Relaxed structures: Ca3N

One point defect at a time was put into Ca3N: N vacancy; H interstitial. The perfect cell has 24 atoms. Its lattice was held, and the atoms relaxed.

A neutral N vacancy in Ca3N (P63/mcm), 24-atom cell, relaxed in r2SCAN:
{"group": "R-3m", "cell": {"a": 11.401, "c": 18.826}, "sites": [["Ca", "18h", 0.0926, 0.1852, 0.583], ["Ca", "18h", 0.0928, 0.1856, 0.251], ["Ca", "18h", 0.0989, 0.1977, 0.9093], ["N", "3b", 0, 0, 0.5], ["N", "6c", 0, 0, 0.1615], ["N", "6c", 0, 0, 0.3319]]}

A neutral N vacancy in Ca3N (P63/mcm), 24-atom cell, relaxed in PBEsol:
{"group": "R-3m", "cell": {"a": 11.253, "c": 18.605}, "sites": [["Ca", "18h", 0.0932, 0.1864, 0.5831], ["Ca", "18h", 0.0935, 0.187, 0.2507], ["Ca", "18h", 0.0994, 0.1988, 0.9098], ["N", "3b", 0, 0, 0.5], ["N", "6c", 0, 0, 0.1612], ["N", "6c", 0, 0, 0.3317]]}

A neutral H interstitial in Ca3N (P63/mcm), 24-atom cell, relaxed in r2SCAN:
25
Lattice="6.5824 0 6.2754 -3.2912 5.7005 6.2754 -3.2912 -5.7005 6.2754" pbc="T T T"
N -0.028 0.063 3.114
Ca 0.923 -1.469 4.714
Ca -1.868 0.063 4.681
Ca 4.622 0.063 4.698
Ca 0.923 1.596 4.714
H 2.471 0.063 5.345
N -0.164 0.063 6.269
Ca 1.766 0.063 7.694
Ca -0.978 -1.51 7.826
Ca -0.978 1.637 7.826
N -0.047 0.063 9.378
Ca 0.873 -1.492 10.931
Ca 0.873 1.619 10.931
Ca 4.084 -4.068 10.956
Ca -1.863 0.063 10.95
Ca 4.084 4.194 10.956
N 3.186 -5.637 12.537
N -0.059 0.063 12.52
Ca 2.343 -4.054 14.129
Ca -0.98 -1.506 14.086
Ca -4.831 0.063 14.079
Ca 1.742 0.063 14.098
Ca -0.98 1.633 14.086
Ca 2.343 4.18 14.129
N -0.083 0.063 15.661

A neutral H interstitial in Ca3N (P63/mcm), 24-atom cell, relaxed in PBEsol:
25
Lattice="6.4971 0 6.2017 -3.2485 5.6266 6.2017 -3.2485 -5.6266 6.2017" pbc="T T T"
N -0.035 0.063 3.076
Ca -1.865 0.063 4.623
Ca 4.567 0.063 4.64
Ca 0.906 -1.467 4.658
Ca 0.906 1.592 4.658
H 2.432 0.063 5.289
N -0.167 0.063 6.193
Ca 1.752 0.063 7.607
Ca -0.975 -1.502 7.734
Ca -0.975 1.627 7.734
N -0.051 0.063 9.269
Ca 4.05 -4.005 10.829
Ca 0.864 -1.486 10.802
Ca -1.854 0.063 10.823
Ca 0.864 1.611 10.802
Ca 4.05 4.13 10.829
N 3.155 -5.564 12.389
N -0.058 0.063 12.373
Ca -0.969 -1.499 13.921
Ca -4.754 0.063 13.924
Ca 1.736 0.063 13.931
Ca -0.969 1.624 13.921
Ca 2.305 -3.992 13.958
Ca 2.305 4.117 13.958
N -0.074 0.063 15.476
